Relaxed structures: P63/mmc Zr(10-11) on P42/mnm GeO2(110)

4 cells of Zr(10-11) on 4 of GeO2(110), with [1-210] along [1-10]; the film is strained by −1.8% and −3.9% in the plane and +3.0% along its normal. The learned potential PET-MAD placed the film on the substrate, for up to three pairs of terminations. DFT then relaxed up to 6 Å on each side of the interface, with the rest of the substrate held and the rest of the film rigid, and the same atoms of each slab alone.

The interface (Ge48O96Zr40), relaxed in r2SCAN+rVV10:
184
Lattice="0 6.2219 0 -11.5011 0 0 0 0 43.2" pbc="T T F"
O -8.629 0.003 6.786
O -5.753 0.003 6.786
O -2.878 0.003 6.786
O -0.003 0.003 6.786
O -10.064 1.957 7.885
O -7.189 1.957 7.885
O -4.314 1.957 7.885
O -1.438 1.957 7.885
O -10.065 4.259 7.875
O -7.19 4.259 7.875
O -4.315 4.259 7.875
O -1.44 4.259 7.875
Ge -10.066 6.22 7.861
Ge -7.191 6.22 7.861
Ge -4.315 6.22 7.861
Ge -1.44 6.22 7.861
Ge -8.627 3.109 8.171
Ge -5.752 3.109 8.171
Ge -2.877 3.109 8.171
Ge -0.002 3.109 8.171
O -8.625 6.217 9.226
O -5.75 6.217 9.226
O -2.875 6.217 9.226
O 0 6.217 9.226
O -8.626 3.111 9.968
O -5.751 3.111 9.968
O -2.876 3.111 9.968
O -0.001 3.111 9.968
Ge -8.626 6.221 11.099
Ge -5.751 6.221 11.099
Ge -2.876 6.221 11.099
Ge 0 6.221 11.099
O -10.064 1.223 11.152
O -7.189 1.223 11.152
O -4.313 1.223 11.152
O -1.438 1.223 11.152
Ge -10.064 3.11 11.207
Ge -7.188 3.11 11.207
Ge -4.313 3.11 11.207
Ge -1.438 3.11 11.207
O -10.063 4.997 11.157
O -7.188 4.997 11.157
O -4.313 4.997 11.157
O -1.438 4.997 11.157
O -8.626 3.111 12.364
O -5.751 3.111 12.364
O -2.875 3.111 12.364
O 0 3.111 12.364
O -8.626 0 13.055
O -5.751 0 13.055
O -2.875 0 13.055
O 0 0 13.055
Ge -10.063 0 14.265
Ge -7.188 0 14.265
Ge -4.313 0 14.265
Ge -1.438 0 14.265
O -10.063 1.901 14.265
O -7.188 1.901 14.265
O -4.313 1.901 14.265
O -1.438 1.901 14.265
Ge -8.626 3.111 14.265
Ge -5.751 3.111 14.265
Ge -2.875 3.111 14.265
Ge 0 3.111 14.265
O -10.063 4.321 14.265
O -7.188 4.321 14.265
O -4.313 4.321 14.265
O -1.438 4.321 14.265
O -8.626 0 15.475
O -5.751 0 15.475
O -2.875 0 15.475
O 0 0 15.475
O -8.626 3.111 16.166
O -5.751 3.111 16.166
O -2.875 3.111 16.166
O 0 3.111 16.166
Ge -8.626 0 17.376
Ge -5.751 0 17.376
Ge -2.875 0 17.376
Ge 0 0 17.376
O -10.063 1.21 17.376
O -7.188 1.21 17.376
O -4.313 1.21 17.376
O -1.438 1.21 17.376
Ge -10.063 3.111 17.376
Ge -7.188 3.111 17.376
Ge -4.313 3.111 17.376
Ge -1.438 3.111 17.376
O -10.063 5.012 17.376
O -7.188 5.012 17.376
O -4.313 5.012 17.376
O -1.438 5.012 17.376
O -8.626 3.111 18.586
O -5.751 3.111 18.586
O -2.875 3.111 18.586
O 0 3.111 18.586
O -8.626 0 19.277
O -5.751 0 19.277
O -2.875 0 19.277
O 0 0 19.277
O -10.063 1.91 20.436
O -4.325 1.888 20.423
Ge -11.475 3.113 20.423
Ge -5.754 3.108 20.445
Ge -2.906 3.087 20.417
Ge -10.041 0.016 20.523
Ge -7.187 0.015 20.537
O -7.187 1.919 20.476
O -1.438 1.913 20.522
Ge -8.628 3.119 20.453
O -10.067 4.332 20.488
O -7.188 4.325 20.514
O -4.307 4.309 20.5
Ge -4.327 6.218 20.529
Ge -1.442 6.214 20.49
O -1.446 4.291 20.57
O -0.036 0.047 21.731
O -8.617 0.074 21.734
O -2.848 6.212 21.739
O -5.74 0.026 21.76
O -5.734 3.058 22.34
O -3.006 2.877 22.352
O -11.405 3.02 22.356
O -8.664 3.068 22.35
Ge -1.456 2.908 23.152
Ge -7.201 3.085 23.41
O -10.038 5.029 23.373
O -4.293 4.927 23.524
Ge -4.404 3.094 23.627
Ge -10.008 3.198 23.648
O -7.22 4.931 23.558
O -7.185 1.259 23.671
Ge -2.764 5.988 23.737
Ge -11.482 6.198 23.701
Ge -8.65 0.026 23.832
O -10.064 1.332 23.769
Ge -5.738 6.176 23.818
O -4.399 1.273 23.867
O -1.56 4.484 23.865
O -1.207 2.028 24.607
O -8.475 3.107 24.893
O -5.923 3.201 24.866
O -3.428 3.132 25.232
O -10.9 3.671 25.244
Zr -1.417 3.6 26.046
Zr -7.276 4.771 25.96
Zr -1.453 0.493 26.125
Zr -4.216 1.29 26.206
Zr -7.097 1.584 26.155
Zr -10.184 5.658 26.469
Zr -4.394 4.434 26.595
Zr -9.895 2.613 26.707
Zr -5.894 2.737 28.739
Zr -5.893 5.94 28.708
Zr -0.148 1.167 28.78
Zr -0.142 4.309 28.83
Zr -8.594 1.023 28.939
Zr -2.863 2.677 28.995
Zr -8.59 4.21 28.989
Zr -2.886 5.816 28.994
Zr -4.575 1.136 31.216
Zr -10.326 2.691 31.216
Zr -4.575 4.247 31.216
Zr -10.326 5.802 31.216
Zr -1.531 1.139 31.547
Zr -7.282 2.694 31.547
Zr -1.531 4.25 31.547
Zr -7.282 5.805 31.547
Zr -9.033 1.133 33.727
Zr -3.283 2.688 33.727
Zr -9.033 4.244 33.727
Zr -3.283 5.8 33.727
Zr -5.995 1.136 34.149
Zr -0.245 2.692 34.149
Zr -5.995 4.247 34.149
Zr -0.245 5.803 34.149
Zr -2.11 1.136 36.182
Zr -7.86 2.692 36.182
Zr -2.11 4.247 36.182
Zr -7.86 5.803 36.182
Zr -10.489 1.14 36.462
Zr -4.738 2.695 36.462
Zr -10.489 4.251 36.462
Zr -4.738 5.806 36.462

The strained slab of P63/mmc Zr(10-11) alone (Zr40), relaxed in r2SCAN+rVV10:
40
Lattice="0 6.2219 0 -11.5011 0 0 0 0 24" pbc="T T F"
Zr -7.115 1.089 6.89
Zr -1.365 2.644 6.893
Zr -7.114 4.199 6.891
Zr -1.363 5.756 6.888
Zr -4.013 1.091 7.231
Zr -9.764 2.645 7.23
Zr -4.013 4.202 7.232
Zr -9.763 5.758 7.233
Zr -0.133 1.091 9.284
Zr -5.884 2.644 9.284
Zr -0.133 4.201 9.283
Zr -5.883 5.755 9.283
Zr -2.832 5.759 9.65
Zr -8.583 1.092 9.651
Zr -2.834 2.648 9.652
Zr -8.583 4.202 9.651
Zr -4.577 1.09 11.843
Zr -10.328 2.646 11.843
Zr -4.577 4.201 11.843
Zr -10.328 5.757 11.843
Zr -1.534 1.093 12.174
Zr -7.284 2.649 12.174
Zr -1.534 4.204 12.174
Zr -7.284 5.76 12.174
Zr -9.036 1.087 14.355
Zr -3.285 2.643 14.355
Zr -9.036 4.199 14.355
Zr -3.285 5.754 14.355
Zr -5.998 1.091 14.776
Zr -0.247 2.646 14.776
Zr -5.998 4.202 14.776
Zr -0.247 5.757 14.776
Zr -2.112 1.091 16.809
Zr -7.862 2.646 16.809
Zr -2.112 4.202 16.809
Zr -7.862 5.757 16.809
Zr -10.491 1.094 17.089
Zr -4.741 2.65 17.089
Zr -10.491 4.205 17.089
Zr -4.741 5.761 17.089
